Relaxed structures from a DFT study of these cases:
- the reaction Hf(OtBu)4 → Hf(OtBu)3* + OtBu* (Hf(OtBu)4 = tetrakis(tert-butoxo)hafnium) on amorphous HfO2 with 6.7 OH per nm²
- the reaction O-H* + Hf(OtBu)4 → O-Hf(OtBu)3* + tBuOH (Hf(OtBu)4 = tetrakis(tert-butoxo)hafnium) on amorphous HfO2 with 6.7 OH per nm²
- tetrakis(tert-butoxo)hafnium adsorbed on amorphous HfO2 with 6.7 OH per nm²

They can include metastable forms and reference structures, such as a clean host or a free molecule. Learned potentials proposed many of the starting structures, and made any amorphous part.

A slab (C16H64Hf57O130), relaxed in r2SCAN+rVV10 with the first 98 atoms held:
267
Lattice="15.2472 0 0 -0.319 15.6743 0 0 0 35" pbc="T T F"
H 7.604 2.005 6
H -0.179 9.842 6
O 8.225 2.324 6.655
O 0.442 10.161 6.655
H 1.45 0.731 7.021
H 4.524 0.804 7.006
H 8.914 8.568 7.021
H 11.988 8.641 7.006
O 8.821 7.727 7.479
O 1.038 15.564 7.479
O 3.826 1.022 7.627
O 11.291 8.86 7.627
H 10.919 1.131 7.691
H 3.136 8.968 7.691
O 7.547 5.319 7.87
O -0.236 13.156 7.87
O 5.129 7.232 8.066
O 12.593 15.069 8.066
Hf 7.816 3.453 8.209
H 10.625 4.383 8.22
Hf 0.032 11.29 8.209
H 2.842 12.22 8.22
O 5.897 3.012 8.3
O 10.089 3.586 8.312
O 13.361 10.85 8.3
O 2.306 11.423 8.312
O 10.721 0.922 8.61
Hf 7.031 7.106 8.558
O 2.938 8.759 8.61
Hf 14.495 14.944 8.558
O 2.511 3.734 8.75
O 9.975 11.571 8.75
O 11.856 6.194 8.916
Hf 10.344 7.409 8.914
O 4.073 14.031 8.916
Hf 2.561 15.247 8.914
Hf 4.123 2.649 8.981
H 1.353 7.215 8.958
Hf 11.587 10.486 8.981
H 8.817 15.052 8.958
O 14.827 1.235 9.287
O 7.044 9.072 9.287
O 0.89 6.638 9.578
O 8.354 14.475 9.578
O 14.596 4.25 9.751
Hf 4.214 7.455 9.782
O 6.813 12.088 9.751
Hf 11.678 15.292 9.782
O 8.764 6.704 9.932
O 0.981 14.541 9.932
Hf 10.463 2.474 10.042
Hf 2.68 10.312 10.042
O 3.262 1.059 10.13
O 8.433 2.797 10.117
Hf 1.417 4.688 10.109
O 10.726 8.896 10.13
O 0.65 10.634 10.117
Hf 8.881 12.526 10.109
Hf 13.088 5.505 10.356
O 3.423 5.713 10.39
O 6.07 6.754 10.431
Hf 5.305 13.342 10.356
O 10.887 13.55 10.39
O 13.534 14.591 10.431
O 11.571 4.074 10.567
O 3.788 11.911 10.567
O 12.37 1.489 10.836
Hf 14.381 2.308 10.78
O 4.586 9.326 10.836
Hf 6.598 10.145 10.78
O 4.514 3.097 10.872
O 11.978 10.934 10.872
O 10.217 0.44 10.973
O 13.995 7.212 10.951
O 2.434 8.277 10.973
O 6.212 15.049 10.951
O 1.076 2.909 11.216
O 8.54 10.746 11.216
O 6.831 4.718 11.661
Hf 7.788 6.702 11.7
Hf 0.68 7.495 11.69
O 14.295 12.555 11.661
Hf 0.005 14.54 11.7
Hf 8.144 15.332 11.69
Hf 4.758 4.939 11.828
Hf 12.222 12.776 11.828
Hf 2.804 2.056 11.92
Hf 10.268 9.893 11.92
O 0.854 5.526 11.956
O 8.318 13.363 11.956
O 11.955 6.266 12.061
O 4.172 14.104 12.061
O 10.081 2.694 12.168
Hf 8.046 3.218 12.179
O 13.575 4.257 12.203
O 2.298 10.531 12.168
Hf 0.263 11.055 12.179
O 5.792 12.094 12.203
O 1.736 0.349 12.334
O 14.594 0.887 12.264
O 7.28 1.347 12.331
O 9.206 8.184 12.337
O 6.818 8.717 12.256
O 14.741 9.185 12.328
O 3.048 4.08 12.595
Hf 11.308 4.39 12.635
O 9.191 5.189 12.552
O 10.513 11.916 12.597
Hf 3.532 12.225 12.64
O 1.411 13.028 12.555
Hf 11.377 0.888 12.743
Hf 3.59 8.726 12.748
O 4.587 6.865 12.793
Hf 13.143 7.805 12.763
O 12.054 14.699 12.793
Hf 5.358 15.636 12.773
O 4.219 1.249 13.155
O 11.677 9.078 13.162
O 9.637 0.074 13.468
O 12.134 2.623 13.49
O 1.844 7.914 13.468
O 4.356 10.455 13.494
Hf 14.951 4.729 13.61
O 14.537 6.729 13.605
Hf 7.178 12.57 13.598
O 6.772 14.571 13.602
O 7.345 6.659 13.729
O 14.812 14.495 13.727
O 5.149 4.563 13.919
O 12.619 12.397 13.918
Hf 0.574 0.93 13.99
Hf 8.042 8.767 13.986
O 2.186 2.273 14.23
O 7.883 3.572 14.245
O 9.652 10.113 14.237
O 7.146 10.6 14.233
O 0.104 11.403 14.244
O 14.93 2.766 14.26
O 10.691 4.793 14.534
O 2.919 12.61 14.538
Hf 3.078 4.208 14.581
Hf 10.546 12.05 14.582
O 11.82 0.539 14.834
O 1.383 5.267 14.802
Hf 8.734 5.507 14.76
Hf 5.469 6.683 14.751
O 4.033 8.375 14.845
O 8.857 13.116 14.794
Hf 0.971 13.346 14.751
Hf 12.944 14.52 14.753
H 14.99 7.146 14.92
H 7.234 15.015 14.902
O 5.941 1.392 15.01
O 13.402 9.227 15.015
Hf 13.132 2.312 15.142
O 13.411 4.494 15.093
O 9.443 7.586 15.073
Hf 5.361 10.153 15.146
O 5.64 12.332 15.078
O 1.661 15.422 15.059
Hf 3.675 1.023 15.155
Hf 11.137 8.861 15.166
O 12.239 7.081 15.316
O 4.451 14.917 15.253
O 14.253 0.579 15.397
Hf 6.185 3.416 15.375
Hf 2.186 7.281 15.375
O 6.474 8.418 15.391
Hf 13.658 11.259 15.376
Hf 9.673 15.131 15.38
O 3.728 5.938 15.614
O 11.209 13.778 15.625
O 4.106 3.022 15.827
O 0.115 7.394 15.841
O 11.578 10.869 15.828
O 7.607 15.274 15.822
O 6.81 5.37 15.86
O 14.288 13.203 15.861
Hf 11.873 5.267 16.089
Hf 4.125 13.131 16.09
H 7.721 11.566 16.584
O 11.992 3.103 16.712
O 9.769 5.329 16.714
O 2.011 13.198 16.695
Hf 6.281 0.311 16.804
Hf 13.725 8.151 16.802
O 4.29 10.963 16.759
O 10.122 0.678 16.962
H 11.27 2.51 16.998
O 2.294 8.483 16.967
H 3.57 10.406 17.107
H 9.223 10.794 17.111
O 4.207 0.808 17.238
O 6.68 2.454 17.16
O 14.139 10.276 17.17
O 11.664 8.708 17.256
H 9.398 5.845 17.436
C 8.196 11.034 17.408
H 1.624 13.698 17.42
H 4.939 7.606 17.494
H 1.508 8.554 17.529
H 9.365 0.718 17.566
O 12.995 6.229 17.621
H 7.481 7.736 17.617
H 11.618 9.6 17.62
H 7.673 10.092 17.597
H 8.312 13.771 17.594
O 5.347 14.032 17.559
H 4.125 1.666 17.671
H 7.152 2.617 17.98
H 14.647 10.461 17.965
H 9.895 13.094 18.035
H 5.925 13.472 18.121
H 5.084 6.048 18.326
H 1.594 11.515 18.331
C 8.866 13.242 18.372
O 7.369 0.442 18.502
H 13.261 5.96 18.5
C 4.964 7.123 18.472
O 14.855 8.222 18.489
H 7.584 6.291 18.627
C 7.45 7.376 18.647
C 8.192 11.908 18.655
H 4.001 7.321 18.945
H -0.102 7.438 18.958
O 6.818 12.165 19.018
H 7.147 15.348 19.069
H 8.268 7.828 19.215
C 6.104 7.706 19.291
O 5.948 9.12 19.311
H 2.638 13.737 19.274
H 8.892 13.864 19.27
H 1.564 10.088 19.387
C 1.461 11.174 19.36
H 9.941 11.013 19.567
H 0.451 11.431 19.692
C 8.893 11.201 19.812
O 3.787 11.49 19.799
H 8.426 10.234 20.026
Hf 5.609 10.892 19.959
C 2.494 11.826 20.275
C 2.38 13.348 20.26
H 1.371 13.673 20.521
C 6.059 7.202 20.729
H 8.852 11.817 20.711
H 6.166 6.116 20.765
H 3.081 13.784 20.975
H 5.105 7.471 21.191
H 6.865 7.651 21.313
H 2.453 10.211 21.709
C 2.341 11.297 21.698
O 6.052 10.901 21.813
H 1.359 11.547 22.104
H 3.106 11.733 22.344
H 7.972 9.488 22.918
H 8.453 11.192 22.942
C 6.33 10.863 23.2
H 6.722 12.984 23.265
H 5.578 8.85 23.418
C 7.787 10.454 23.391
H 5.043 12.547 23.622
H 4.36 10.111 23.675
C 5.402 9.839 23.847
C 6.085 12.256 23.77
H 8.028 10.373 24.452
H 6.303 12.285 24.839
H 5.575 9.786 24.924

A slab (C16H64Hf57O130), relaxed in r2SCAN+rVV10 with the first 98 atoms held:
267
Lattice="15.2472 0 0 -0.319 15.6743 0 0 0 35" pbc="T T F"
H 7.604 2.005 6
H -0.179 9.842 6
O 8.225 2.324 6.655
O 0.442 10.161 6.655
H 1.45 0.731 7.021
H 4.524 0.804 7.006
H 8.914 8.568 7.021
H 11.988 8.641 7.006
O 8.821 7.727 7.479
O 1.038 15.564 7.479
O 3.826 1.022 7.627
O 11.291 8.86 7.627
H 10.919 1.131 7.691
H 3.136 8.968 7.691
O 7.547 5.319 7.87
O -0.236 13.156 7.87
O 5.129 7.232 8.066
O 12.593 15.069 8.066
Hf 7.816 3.453 8.209
H 10.625 4.383 8.22
Hf 0.032 11.29 8.209
H 2.842 12.22 8.22
O 5.897 3.012 8.3
O 10.089 3.586 8.312
O 13.361 10.85 8.3
O 2.306 11.423 8.312
O 10.721 0.922 8.61
Hf 7.031 7.106 8.558
O 2.938 8.759 8.61
Hf 14.495 14.944 8.558
O 2.511 3.734 8.75
O 9.975 11.571 8.75
O 11.856 6.194 8.916
Hf 10.344 7.409 8.914
O 4.073 14.031 8.916
Hf 2.561 15.247 8.914
Hf 4.123 2.649 8.981
H 1.353 7.215 8.958
Hf 11.587 10.486 8.981
H 8.817 15.052 8.958
O 14.827 1.235 9.287
O 7.044 9.072 9.287
O 0.89 6.638 9.578
O 8.354 14.475 9.578
O 14.596 4.25 9.751
Hf 4.214 7.455 9.782
O 6.813 12.088 9.751
Hf 11.678 15.292 9.782
O 8.764 6.704 9.932
O 0.981 14.541 9.932
Hf 10.463 2.474 10.042
Hf 2.68 10.312 10.042
O 3.262 1.059 10.13
O 8.433 2.797 10.117
Hf 1.417 4.688 10.109
O 10.726 8.896 10.13
O 0.65 10.634 10.117
Hf 8.881 12.526 10.109
Hf 13.088 5.505 10.356
O 3.423 5.713 10.39
O 6.07 6.754 10.431
Hf 5.305 13.342 10.356
O 10.887 13.55 10.39
O 13.534 14.591 10.431
O 11.571 4.074 10.567
O 3.788 11.911 10.567
O 12.37 1.489 10.836
Hf 14.381 2.308 10.78
O 4.586 9.326 10.836
Hf 6.598 10.145 10.78
O 4.514 3.097 10.872
O 11.978 10.934 10.872
O 10.217 0.44 10.973
O 13.995 7.212 10.951
O 2.434 8.277 10.973
O 6.212 15.049 10.951
O 1.076 2.909 11.216
O 8.54 10.746 11.216
O 6.831 4.718 11.661
Hf 7.788 6.702 11.7
Hf 0.68 7.495 11.69
O 14.295 12.555 11.661
Hf 0.005 14.54 11.7
Hf 8.144 15.332 11.69
Hf 4.758 4.939 11.828
Hf 12.222 12.776 11.828
Hf 2.804 2.056 11.92
Hf 10.268 9.893 11.92
O 0.854 5.526 11.956
O 8.318 13.363 11.956
O 11.955 6.266 12.061
O 4.172 14.104 12.061
O 10.081 2.694 12.168
Hf 8.046 3.218 12.179
O 13.575 4.257 12.203
O 2.298 10.531 12.168
Hf 0.263 11.055 12.179
O 5.792 12.094 12.203
O 1.731 0.351 12.342
O 14.594 0.891 12.265
O 7.274 1.346 12.329
O 9.204 8.181 12.339
O 6.812 8.717 12.264
O 14.743 9.183 12.332
O 3.049 4.068 12.601
Hf 11.314 4.387 12.636
O 9.186 5.184 12.555
O 10.503 11.92 12.59
O 1.418 13.014 12.552
Hf 11.381 0.889 12.736
Hf 3.59 8.723 12.743
Hf 3.542 12.23 12.659
Hf 5.357 15.664 12.733
O 4.589 6.851 12.797
Hf 13.141 7.793 12.776
O 12.049 14.705 12.776
O 4.169 1.19 13.182
O 11.698 9.099 13.159
O 9.627 0.073 13.467
O 12.142 2.623 13.479
O 1.851 7.906 13.468
O 4.344 10.451 13.493
Hf 14.959 4.737 13.608
O 14.559 6.74 13.613
O 7.345 6.646 13.734
Hf 7.106 12.58 13.655
O 14.804 14.497 13.717
O 6.68 14.582 13.68
O 5.164 4.538 13.912
O 12.6 12.402 13.903
Hf 0.576 0.927 14.001
Hf 8.036 8.767 13.992
O 7.887 3.537 14.239
O 9.649 10.107 14.226
O 0.084 11.41 14.226
O 2.185 2.275 14.282
O 14.94 2.77 14.253
O 7.151 10.607 14.256
O 10.688 4.778 14.531
O 2.997 12.768 14.536
Hf 3.087 4.208 14.587
Hf 10.513 12.057 14.57
Hf 0.983 13.323 14.691
Hf 12.948 14.523 14.746
O 11.822 0.547 14.819
O 1.397 5.278 14.804
Hf 8.745 5.502 14.76
Hf 5.476 6.674 14.753
O 4.031 8.36 14.832
O 8.818 13.133 14.808
H 15.014 7.189 14.937
O 5.873 1.312 15.009
O 13.41 9.242 15.049
H 7.257 15.09 14.965
Hf 13.14 2.323 15.132
O 13.416 4.503 15.072
O 9.441 7.577 15.065
Hf 5.344 10.148 15.148
O 5.579 12.284 15.14
O 1.648 15.405 15.09
Hf 3.654 1.025 15.214
O 12.228 7.082 15.241
Hf 11.139 8.86 15.155
O 14.25 0.585 15.392
Hf 6.205 3.379 15.368
Hf 2.207 7.278 15.375
O 6.469 8.405 15.393
Hf 13.632 11.281 15.359
Hf 9.689 15.161 15.372
O 3.746 5.931 15.622
O 11.193 13.79 15.585
O 4.339 14.893 15.649
O 4.141 3.048 15.829
O 11.561 10.881 15.811
O 6.815 5.314 15.866
O 0.144 7.442 15.854
O 14.233 13.215 15.855
O 7.64 15.354 15.881
Hf 11.889 5.287 16.074
Hf 3.975 13.002 16.335
O 1.803 12.779 16.567
O 12.006 3.121 16.695
O 9.782 5.33 16.709
O 4.151 10.836 16.715
H 8.051 11.723 16.746
Hf 6.158 0.177 16.771
Hf 13.747 8.18 16.827
H 6.622 13.198 16.806
O 10.218 0.784 16.914
H 11.286 2.513 16.962
O 2.371 8.479 16.984
H 3.459 10.207 17.006
O 6.787 2.304 17.129
O 11.668 8.696 17.239
O 14.13 10.334 17.181
O 4.233 1.006 17.299
H 9.378 10.684 17.255
O 5.9 13.622 17.284
H 9.419 5.844 17.436
H 1.299 12.988 17.355
H 9.485 0.853 17.532
H 4.257 1.916 17.613
O 13.024 6.245 17.567
H 1.62 8.468 17.591
H 11.597 9.58 17.617
C 8.456 11.166 17.594
H 9.035 13.866 17.634
H 1.506 14.846 17.558
H 7.207 2.656 17.917
H 7.749 10.384 17.876
H 10.54 12.941 17.871
H 14.5 10.691 17.989
C 9.612 13.264 18.345
H 13.442 6.034 18.406
O 3.771 13.688 18.439
O 14.72 8.081 18.571
C 1.675 14.997 18.621
H 2.42 0.319 18.721
H 1.639 12.038 18.782
C 8.742 12.09 18.782
O 6.248 15.577 18.79
H 5.116 9.353 18.999
H 0.708 14.984 19.131
H 15.042 8.697 19.227
H 9.848 13.904 19.196
O 7.537 12.613 19.277
C 2.61 13.968 19.274
H 6.524 0.538 19.506
Hf 5.782 13.391 19.492
H 6.729 9.843 19.552
H 10.422 10.954 19.557
C 1.903 12.655 19.642
C 5.75 9.495 19.878
C 9.441 11.305 19.891
O 4.929 11.731 20.101
H 8.847 10.438 20.184
H 2.578 12.057 20.247
H 0.998 12.867 20.216
H 5.874 8.531 20.379
H 3.112 9.819 20.444
H 3.679 15.488 20.384
C 3.08 14.597 20.585
H 8.26 15.659 20.655
C 5.123 10.525 20.814
H 9.582 11.941 20.767
H 3.661 13.902 21.194
O 6.064 14.249 21.22
H 2.213 14.902 21.173
C 3.767 10.011 21.297
H 6.503 1.265 21.4
H 8.7 14.162 21.476
C 8.254 15.147 21.621
H 6.99 11.189 21.67
H 3.885 9.08 21.855
H 3.291 10.745 21.95
C 6.034 10.787 22.012
C 6.825 14.992 22.14
H 9.189 0.04 22.322
C 6.489 0.688 22.33
H 5.449 0.566 22.637
H 6.217 9.871 22.578
H 5.574 11.523 22.674
H 7.013 1.274 23.087
H 7.292 13.26 23.338
C 6.834 14.241 23.47
H 5.811 14.096 23.823
H 7.393 14.79 24.231

A slab (C16H64Hf57O130), relaxed in r2SCAN+rVV10 with the first 98 atoms held:
267
Lattice="15.2472 0 0 -0.319 15.6743 0 0 0 35" pbc="T T F"
H 7.604 2.005 6
H -0.179 9.842 6
O 8.225 2.324 6.655
O 0.442 10.161 6.655
H 1.45 0.731 7.021
H 4.524 0.804 7.006
H 8.914 8.568 7.021
H 11.988 8.641 7.006
O 8.821 7.727 7.479
O 1.038 15.564 7.479
O 3.826 1.022 7.627
O 11.291 8.86 7.627
H 10.919 1.131 7.691
H 3.136 8.968 7.691
O 7.547 5.319 7.87
O -0.236 13.156 7.87
O 5.129 7.232 8.066
O 12.593 15.069 8.066
Hf 7.816 3.453 8.209
H 10.625 4.383 8.22
Hf 0.032 11.29 8.209
H 2.842 12.22 8.22
O 5.897 3.012 8.3
O 10.089 3.586 8.312
O 13.361 10.85 8.3
O 2.306 11.423 8.312
O 10.721 0.922 8.61
Hf 7.031 7.106 8.558
O 2.938 8.759 8.61
Hf 14.495 14.944 8.558
O 2.511 3.734 8.75
O 9.975 11.571 8.75
O 11.856 6.194 8.916
Hf 10.344 7.409 8.914
O 4.073 14.031 8.916
Hf 2.561 15.247 8.914
Hf 4.123 2.649 8.981
H 1.353 7.215 8.958
Hf 11.587 10.486 8.981
H 8.817 15.052 8.958
O 14.827 1.235 9.287
O 7.044 9.072 9.287
O 0.89 6.638 9.578
O 8.354 14.475 9.578
O 14.596 4.25 9.751
Hf 4.214 7.455 9.782
O 6.813 12.088 9.751
Hf 11.678 15.292 9.782
O 8.764 6.704 9.932
O 0.981 14.541 9.932
Hf 10.463 2.474 10.042
Hf 2.68 10.312 10.042
O 3.262 1.059 10.13
O 8.433 2.797 10.117
Hf 1.417 4.688 10.109
O 10.726 8.896 10.13
O 0.65 10.634 10.117
Hf 8.881 12.526 10.109
Hf 13.088 5.505 10.356
O 3.423 5.713 10.39
O 6.07 6.754 10.431
Hf 5.305 13.342 10.356
O 10.887 13.55 10.39
O 13.534 14.591 10.431
O 11.571 4.074 10.567
O 3.788 11.911 10.567
O 12.37 1.489 10.836
Hf 14.381 2.308 10.78
O 4.586 9.326 10.836
Hf 6.598 10.145 10.78
O 4.514 3.097 10.872
O 11.978 10.934 10.872
O 10.217 0.44 10.973
O 13.995 7.212 10.951
O 2.434 8.277 10.973
O 6.212 15.049 10.951
O 1.076 2.909 11.216
O 8.54 10.746 11.216
O 6.831 4.718 11.661
Hf 7.788 6.702 11.7
Hf 0.68 7.495 11.69
O 14.295 12.555 11.661
Hf 0.005 14.54 11.7
Hf 8.144 15.332 11.69
Hf 4.758 4.939 11.828
Hf 12.222 12.776 11.828
Hf 2.804 2.056 11.92
Hf 10.268 9.893 11.92
O 0.854 5.526 11.956
O 8.318 13.363 11.956
O 11.955 6.266 12.061
O 4.172 14.104 12.061
O 10.081 2.694 12.168
Hf 8.046 3.218 12.179
O 13.575 4.257 12.203
O 2.298 10.531 12.168
Hf 0.263 11.055 12.179
O 5.792 12.094 12.203
O 1.73 0.348 12.335
O 14.587 0.889 12.267
O 7.283 1.346 12.325
O 9.201 8.186 12.337
O 6.812 8.723 12.264
O 14.742 9.184 12.33
O 1.406 13.024 12.549
O 3.049 4.081 12.596
Hf 11.308 4.391 12.634
O 9.19 5.188 12.551
O 10.514 11.914 12.598
Hf 3.525 12.232 12.636
Hf 11.384 0.891 12.738
Hf 3.591 8.729 12.745
O 4.586 6.862 12.793
Hf 13.143 7.803 12.768
O 12.053 14.698 12.79
Hf 5.363 15.636 12.782
O 4.209 1.239 13.142
O 11.679 9.079 13.161
O 9.64 0.073 13.463
O 12.135 2.625 13.49
O 1.847 7.913 13.468
O 4.35 10.464 13.495
Hf 14.955 4.731 13.61
O 14.544 6.73 13.606
Hf 7.179 12.56 13.605
O 6.786 14.567 13.598
O 7.346 6.658 13.73
O 14.811 14.496 13.729
O 5.156 4.56 13.923
O 12.618 12.402 13.921
Hf 0.564 0.932 13.986
Hf 8.04 8.765 13.993
O 2.179 2.276 14.22
O 9.652 10.111 14.24
O 0.104 11.407 14.246
O 14.929 2.766 14.258
O 7.886 3.567 14.25
O 7.148 10.6 14.256
O 10.695 4.798 14.532
O 2.923 12.662 14.528
Hf 3.087 4.215 14.58
Hf 10.548 12.048 14.585
O 11.827 0.537 14.826
O 1.391 5.271 14.8
Hf 8.739 5.506 14.759
Hf 5.473 6.683 14.751
O 4.034 8.375 14.833
O 8.86 13.11 14.793
Hf 0.961 13.341 14.758
Hf 12.943 14.52 14.753
O 5.964 1.389 14.941
H 15.002 7.15 14.923
H 7.254 14.963 14.885
O 13.409 9.228 15.012
Hf 3.645 1.013 15.127
Hf 13.131 2.314 15.142
O 13.416 4.495 15.094
O 9.448 7.581 15.067
Hf 5.351 10.151 15.144
O 5.649 12.34 15.106
O 1.657 15.423 15.066
Hf 11.139 8.859 15.165
O 4.479 14.924 15.218
O 12.247 7.08 15.304
O 14.253 0.58 15.399
Hf 6.195 3.413 15.394
Hf 2.195 7.288 15.376
O 6.467 8.415 15.395
Hf 13.654 11.258 15.378
Hf 9.674 15.136 15.359
O 3.737 5.941 15.625
O 11.203 13.785 15.628
O 4.114 3.014 15.807
O 0.128 7.401 15.842
O 11.579 10.865 15.826
O 7.609 15.227 15.819
O 6.815 5.36 15.86
O 14.281 13.205 15.863
Hf 11.879 5.27 16.087
Hf 4.114 13.118 16.098
Hf 6.237 0.302 16.684
O 11.987 3.105 16.707
O 9.775 5.321 16.711
O 4.197 10.955 16.692
O 1.995 13.141 16.699
Hf 13.732 8.153 16.802
O 10.098 0.763 16.89
H 11.251 2.515 16.967
O 2.317 8.515 16.951
H 3.467 10.375 16.98
O 4.191 0.856 17.199
O 6.636 2.358 17.166
O 11.67 8.696 17.249
O 14.138 10.281 17.167
H 9.307 0.879 17.436
H 9.397 5.795 17.457
H 1.548 8.577 17.537
H 1.612 13.552 17.478
H 4.153 1.753 17.552
O 13.01 6.229 17.614
H 11.603 9.577 17.636
O 5.184 14.114 17.596
H 14.613 10.455 17.983
H 6.855 2.53 18.118
O 7.476 0.182 18.401
H 7.764 4.556 18.354
H 7.558 14.979 18.419
H 13.28 5.958 18.491
O 14.851 8.246 18.489
H 9.488 14.36 18.48
H 5.107 14.319 18.558
H 6.057 4.745 18.767
H 2.784 15.034 18.797
H -0.109 7.488 19
C 7.073 4.788 19.166
H 10.621 13.295 19.292
C 9.657 13.795 19.401
H 10.653 0.772 19.472
H 7.258 5.813 19.497
H 8.881 13.034 19.515
H 3.156 13.447 19.524
C 2.816 14.467 19.73
O 7.012 2.483 19.83
H 9.378 3.636 20.031
H 3.553 1.47 20.078
O 5.063 15.222 20.113
H 1.809 14.41 20.15
H 11.641 15.541 20.244
C 7.248 3.811 20.323
C 10.936 0.225 20.374
Hf 7.045 0.606 20.543
C 9.656 14.736 20.608
C 3.762 15.15 20.716
C 8.682 3.87 20.841
O 8.354 15.253 20.793
C 3.592 0.893 21.005
H 5.228 4.073 21.028
H 10.91 0.906 21.227
H 8.922 4.861 21.233
H 2.592 0.88 21.444
C 6.244 4.126 21.426
H 8.827 3.141 21.642
H 4.266 1.393 21.704
H 6.407 5.13 21.822
H 4.25 13.341 21.786
H 11.04 13.531 21.768
C 10.044 13.967 21.869
C 3.854 14.336 22
H 9.328 13.165 22.056
H 6.333 3.403 22.237
O 6.743 0.98 22.427
H 2.873 14.228 22.466
H 10.046 14.638 22.73
H 4.521 14.833 22.703
H 9.093 1.453 23.522
H 7.84 14.774 23.582
C 7.024 0.917 23.814
H 8.029 2.836 23.843
H 6.15 14.504 24.027
C 8.237 1.798 24.106
C 7.017 15.145 24.193
H 5.576 2.453 24.293
H 4.931 0.806 24.355
C 5.803 1.424 24.578
H 8.5 1.758 25.165
H 7.298 15.073 25.246
H 5.979 1.394 25.655
